Relaxed structures from a DFT study of gaseous TaCl2(NMe2); name: dichloro(dimethylamido)tantalum

They can include metastable forms and fragments. An ion may have rearranged or come apart. Learned potentials proposed many of the starting structures.

The neutral form of TaCl2(NMe2) (2 C, 2 Cl, 6 H, 1 N and 1 Ta atoms, singlet), relaxed in ωB97X-D3(BJ):
12
pbc="F F F"
Ta -1.543 0.802 0.759
Cl -3.367 1.049 -0.588
Cl -1.43 1.44 2.945
C 0.089 -0.429 -1.401
N 0.02 -0.009 -0.008
C 1.238 -0.259 0.749
H 0.277 -1.507 -1.467
H 0.892 0.103 -1.923
H -0.851 -0.215 -1.914
H 1.124 0.077 1.782
H 2.083 0.28 0.305
H 1.468 -1.33 0.761

The cation of TaCl2(NMe2) (2 C, 2 Cl, 6 H, 1 N and 1 Ta atoms, charge +1, doublet), relaxed in ωB97X-D3(BJ):
12
pbc="F F F"
Ta -1.526 0.805 0.743
Cl -3.296 1.076 -0.587
Cl -1.428 1.406 2.89
C 0.078 -0.438 -1.407
N 0.005 0 -0.003
C 1.234 -0.251 0.768
H 0.267 -1.513 -1.441
H 0.89 0.093 -1.908
H -0.857 -0.228 -1.93
H 1.124 0.091 1.799
H 2.066 0.284 0.305
H 1.444 -1.323 0.773

The anion of TaCl2(NMe2) (2 C, 2 Cl, 6 H, 1 N and 1 Ta atoms, charge -1, doublet), relaxed in ωB97X-D3(BJ):
12
pbc="F F F"
Ta -1.614 0.954 0.781
Cl -3.386 -0.593 0.68
Cl -0.885 3.108 1.392
C 0.315 0.035 -1.388
N -0.031 0.024 0.015
C 0.904 -0.753 0.797
H 0.324 -0.983 -1.812
H 1.315 0.471 -1.556
H -0.415 0.631 -1.942
H 0.607 -0.737 1.848
H 1.929 -0.351 0.721
H 0.937 -1.805 0.463
